Relaxed surfaces of GaInRh2 (Fm-3m)

Miller indices refer to the conventional cell with roughly a = 6.2 Å. A slab's termination, or an adsorbate's site, needn't be the most stable one. Unless it was free, the lattice is the bulk crystal's, which may come from another functional.

A (110) slab (7 Ga, 7 In and 14 Rh atoms), relaxed in r2SCAN+rVV10:
28
Lattice="4.3831 0 0 0 6.1986 0 0 0 27.4893" pbc="T T F"
In 0 3.099 6.816
Ga 0 0 7.15
Rh 2.192 1.54 7.306
Rh 2.192 4.659 7.306
Ga 2.192 3.099 9.289
In 2.192 0 9.401
Rh 0 1.576 9.402
Rh 0 4.623 9.402
Ga 0 0 11.514
Rh 2.192 1.558 11.581
In 0 3.099 11.556
Rh 2.192 4.641 11.581
In 2.192 0 13.745
Rh 0 1.544 13.745
Ga 2.192 3.099 13.745
Rh 0 4.655 13.745
Rh 2.192 1.558 15.908
In 0 3.099 15.933
Rh 2.192 4.641 15.908
Ga 0 0 15.975
In 2.192 0 18.089
Rh 0 1.576 18.087
Rh 0 4.623 18.087
Ga 2.192 3.099 18.2
Rh 2.192 1.54 20.183
Rh 2.192 4.659 20.183
Ga 0 0 20.339
In 0 3.099 20.674

A (331) slab (16 Ga, 16 In and 32 Rh atoms), relaxed in r2SCAN+rVV10:
64
Lattice="8.7662 0 0 2.1916 9.5528 0 0 0 25.7165" pbc="T T F"
Ga 2.188 9.305 7.438
In 2.193 6.156 7.457
In 6.57 6.512 7.657
Rh 4.196 7.827 7.771
Rh 8.949 7.817 7.781
Rh 8.726 4.934 8.379
Rh 4.419 4.973 8.414
Ga 2.173 3.51 8.571
Ga 6.581 3.543 8.559
In 2.298 0.55 9.028
In 6.462 0.557 9.014
Rh 8.77 1.967 8.979
Rh 4.375 2.164 9.091
Rh 6.576 8.523 9.653
Rh 2.19 8.56 9.787
Ga 4.375 7.012 10.041
Ga 8.774 6.986 10.038
Rh 6.586 5.548 10.438
Rh 2.182 5.574 10.419
In 8.776 3.997 10.761
In 4.374 4.06 10.826
Rh 2.179 2.466 11.107
Rh 6.586 2.486 11.063
Ga 4.378 0.977 11.368
Ga 8.77 0.997 11.374
Rh 4.377 9.072 11.74
Rh 8.774 9.071 11.719
In 6.582 7.595 12.138
In 2.186 7.566 12.212
Rh 4.391 6.096 12.519
Rh 8.763 6.054 12.509
Ga 2.179 4.525 12.855
Ga 6.587 4.525 12.861
Rh 4.376 2.954 13.197
Rh 8.77 2.996 13.207
In 6.58 1.484 13.504
In 2.184 1.455 13.579
Rh 6.581 9.531 13.976
Rh 10.95 9.532 13.997
Ga 4.388 8.073 14.348
Ga 8.763 8.053 14.342
Rh 6.587 6.584 14.609
Rh 2.18 6.564 14.654
In 4.392 4.99 14.891
In 8.756 5.053 14.955
Rh 2.18 3.502 15.278
Rh 6.584 3.476 15.297
Ga 4.391 2.038 15.676
Ga 8.758 2.064 15.678
Rh 6.576 0.49 15.929
Rh 2.19 0.527 16.064
Rh 4.392 6.886 16.625
Rh 8.763 7.083 16.737
In 2.304 8.493 16.703
In 6.468 8.5 16.688
Ga 6.593 5.54 17.145
Ga 2.185 5.507 17.157
Rh 4.347 4.077 17.302
Rh 8.806 4.116 17.338
Rh 4.57 1.222 17.946
Rh 8.584 1.233 17.935
In 2.196 2.538 18.06
In 6.573 2.894 18.26
Ga 8.77 9.297 18.279

A (210) slab (16 Ga, 16 In and 32 Rh atoms), relaxed in r2SCAN+rVV10:
64
Lattice="6.1986 0 0 0 13.8606 0 0 0 25.4285" pbc="T T F"
In 3.099 3.994 7.188
Ga 3.099 10.77 7.452
Rh 1.567 1.984 8.065
Rh 4.632 1.984 8.065
Rh 1.525 8.98 8.127
Rh 4.673 8.98 8.127
In 3.099 13.744 8.138
In 0 6.8 8.181
Ga 3.099 7.036 8.564
Ga 0 13.858 8.554
Rh 1.596 4.972 9.248
Rh 4.602 4.972 9.248
Rh 1.545 11.849 9.229
Rh 4.653 11.849 9.229
Ga 3.099 2.76 9.93
In 0 2.908 9.887
Ga 0 9.792 9.902
In 3.099 9.727 10.089
Rh 1.554 0.698 10.635
Rh 4.645 0.698 10.635
Rh 1.514 7.615 10.687
Rh 4.684 7.615 10.687
Ga 3.099 12.516 11.21
Ga 0 5.576 11.279
In 3.099 5.56 11.336
In 0 12.48 11.315
Rh 1.55 3.473 12.012
Rh 4.649 3.473 12.012
Rh 1.518 10.407 12.08
Rh 4.681 10.407 12.08
Ga 0 1.403 12.665
In 3.099 1.387 12.688
In 0 8.315 12.74
Ga 3.099 8.3 12.763
Rh 1.581 13.156 13.348
Rh 4.617 13.156 13.348
Rh 1.55 6.229 13.416
Rh 4.649 6.229 13.416
In 0 4.142 14.093
Ga 3.099 4.126 14.149
In 3.099 11.083 14.113
Ga 0 11.047 14.219
Rh 1.585 2.088 14.742
Rh 4.614 2.088 14.742
Rh 1.545 9.005 14.794
Rh 4.653 9.005 14.794
In 0 13.836 15.339
In 3.099 6.795 15.541
Ga 0 6.942 15.498
Ga 3.099 13.771 15.526
Rh 1.503 4.731 16.181
Rh 4.696 4.731 16.181
Rh 1.554 11.714 16.2
Rh 4.645 11.714 16.2
Ga 0 2.666 16.864
Ga 3.099 9.705 16.874
In 3.099 2.903 17.247
Rh 1.574 0.723 17.301
Rh 4.625 0.723 17.301
In 0 9.819 17.29
Rh 1.532 7.718 17.363
Rh 4.666 7.718 17.363
Ga 0 12.793 17.976
In 0 5.709 18.24

A (221) slab (20 Ga, 20 In and 40 Rh atoms), relaxed in r2SCAN+rVV10:
80
Lattice="8.7662 0 0 0 13.1493 0 0 0 24.6711" pbc="T T F"
Rh 4.334 10.872 7.447
In 0.104 2.886 7.54
Rh 6.582 4.124 7.494
In 4.283 2.912 7.56
Ga 2.309 9.501 7.846
Ga 6.379 9.553 7.837
Rh 6.588 1.373 8.336
In 2.198 6.394 8.336
Rh 2.191 1.433 8.384
In 6.6 6.561 8.393
Rh 0.087 8.009 8.388
Rh 4.347 7.996 8.448
Ga 4.396 13.121 8.53
Ga 8.757 0.005 8.676
Rh 0.039 5.075 9.24
Rh 4.361 5.124 9.266
Rh 6.575 11.724 9.271
Rh 2.182 11.751 9.268
In 0.002 10.297 9.56
Ga 2.199 3.651 9.723
Ga 6.571 3.625 9.799
In 4.375 10.244 9.893
Rh 0.012 2.206 10.313
Rh 4.37 2.213 10.292
Rh 6.61 8.75 10.298
Rh 2.168 8.757 10.333
In 6.563 0.736 10.812
Ga 0.007 7.265 10.755
Ga 4.384 7.26 10.805
In 2.196 0.744 10.859
Rh 2.184 5.862 11.242
Rh 6.59 5.874 11.27
Rh 0.009 12.404 11.276
Rh 4.366 12.453 11.363
In 0.02 4.419 11.798
In 4.365 4.409 11.805
Ga 6.596 10.948 11.775
Ga 2.168 10.96 11.783
Rh 6.573 2.969 12.286
Rh 8.765 9.492 12.256
Rh 2.193 2.927 12.415
Rh 4.385 9.45 12.385
Ga 0.023 1.458 12.888
Ga 4.362 1.471 12.896
In 2.172 7.999 12.874
In 6.593 8.009 12.866
Rh 6.592 13.115 13.309
Rh 2.182 0.014 13.395
Rh 4.368 6.545 13.401
Rh 0.008 6.556 13.429
In 8.762 11.675 13.812
Ga 2.184 5.154 13.916
Ga 6.574 5.159 13.866
In 4.394 11.682 13.859
Rh 0.023 3.661 14.338
Rh 4.347 3.669 14.373
Rh 2.18 10.212 14.358
Rh 6.588 10.206 14.379
In 6.583 2.175 14.778
Ga 4.387 8.794 14.872
Ga 8.759 8.767 14.948
In 2.19 2.122 15.111
Rh 0.009 0.668 15.403
Rh 4.383 0.695 15.4
Rh 2.153 7.344 15.431
Rh 6.597 7.295 15.405
Ga 2.201 12.414 15.995
Ga 6.562 12.448 16.141
Rh 6.61 4.422 16.223
Rh 2.104 4.41 16.283
In 4.358 5.858 16.278
In 8.76 6.025 16.336
Rh 0 10.986 16.287
Rh 4.37 11.046 16.335
Ga 4.579 2.866 16.834
Ga 8.649 2.918 16.826
In 2.088 9.532 17.131
In 6.675 9.507 17.111
Rh 6.624 1.547 17.224
Rh 4.376 8.295 17.177
